Relaxed crystal structures

TlTiWO5F (Ima2), relaxed in r2SCAN:
{"group": "Ima2", "cell": {"a": 7.243, "b": 10.176, "c": 7.394}, "sites": [["Tl", "4b", 0.25, 0.1402, 0], ["Ti", "4b", 0.25, 0.7309, 0.358], ["W", "4a", 0, 0, 0.5907], ["O", "4b", 0.25, 0.064, 0.6171], ["O", "8c", 0.0634, 0.6218, 0.3005], ["O", "8c", 0.0658, 0.6269, 0.935], ["F", "4b", 0.25, 0.6815, 0.618]]}

RbTiWO5F (Ima2), relaxed in r2SCAN:
{"group": "Ima2", "cell": {"a": 7.244, "b": 10.146, "c": 7.37}, "sites": [["Rb", "4b", 0.25, 0.1358, 0.1], ["Ti", "4b", 0.25, 0.731, 0.4045], ["W", "4a", 0, 0, 0.6393], ["O", "4b", 0.25, 0.0642, 0.6596], ["O", "8c", 0.0639, 0.6222, 0.3456], ["O", "8c", 0.0648, 0.6271, 0.9797], ["F", "4b", 0.25, 0.6776, 0.664]]}

Pb3TiO5 (P21), relaxed in r2SCAN:
{"group": "P2_1", "cell": {"a": 5.459, "b": 10.56, "c": 5.65, "beta": 93.63}, "sites": [["Pb", "2a", 0.0222, 0, 0.0096], ["Pb", "2a", 0.0091, 0.2711, 0.5024], ["Pb", "2a", 0.4727, 0.5167, 0.5488], ["Ti", "2a", 0.4714, 0.2793, 0.0465], ["O", "2a", 0.1436, 0.9558, 0.3947], ["O", "2a", 0.2014, 0.8154, 0.9011], ["O", "2a", 0.3266, 0.3598, 0.7862], ["O", "2a", 0.3191, 0.3471, 0.2959], ["O", "2a", 0.4117, 0.1117, 0.0399]]}

Ti(CO3)2 (P21/c), relaxed in r2SCAN:
{"group": "P2_1/c", "cell": {"a": 4.716, "b": 8.043, "c": 6.383, "beta": 120.23}, "sites": [["Ti", "2a", 0, 0, 0], ["C", "4e", 0.3687, 0.1926, 0.7989], ["O", "4e", 0.2077, 0.0734, 0.8235], ["O", "4e", 0.2385, 0.1622, 0.2451], ["O", "4e", 0.3503, 0.6704, 0.6759]]}

Ti2Sn3O10 (P-421m), relaxed in r2SCAN:
{"group": "P-42_1m", "cell": {"a": 4.694, "c": 15.553}, "sites": [["Ti", "2c", 0, 0.5, 0.0463], ["Ti", "2c", 0, 0.5, 0.8594], ["Sn", "2c", 0, 0.5, 0.2408], ["Sn", "2c", 0, 0.5, 0.4484], ["Sn", "2c", 0, 0.5, 0.6565], ["O", "4e", 0.3064, 0.8064, 0.0475], ["O", "4e", 0.301, 0.801, 0.8616], ["O", "4e", 0.3089, 0.8089, 0.2385], ["O", "4e", 0.3061, 0.8061, 0.4477], ["O", "4e", 0.306, 0.806, 0.6557]]}

Pb3TiO5 (Pmmn), relaxed in r2SCAN:
{"group": "Pmmn", "origin": 2, "cell": {"a": 5.555, "b": 11.041, "c": 4.915}, "sites": [["Pb", "2a", 0.25, 0.25, 0.2411], ["Pb", "4e", 0.25, 0.5009, 0.7518], ["Ti", "2b", 0.25, 0.75, 0.3682], ["O", "2b", 0.25, 0.75, 0.019], ["O", "8g", 0.0102, 0.6284, 0.4923]]}

Sr3TiO5 (Pmmn), relaxed in r2SCAN:
{"group": "Pmmn", "origin": 2, "cell": {"a": 5.87, "b": 11.777, "c": 3.835}, "sites": [["Sr", "2a", 0.25, 0.25, 0.3287], ["Sr", "4e", 0.25, 0.537, 0.7565], ["Ti", "2b", 0.25, 0.75, 0.2463], ["O", "2b", 0.25, 0.75, -0.2431], ["O", "8g", 0.0132, 0.6275, 0.2629]]}
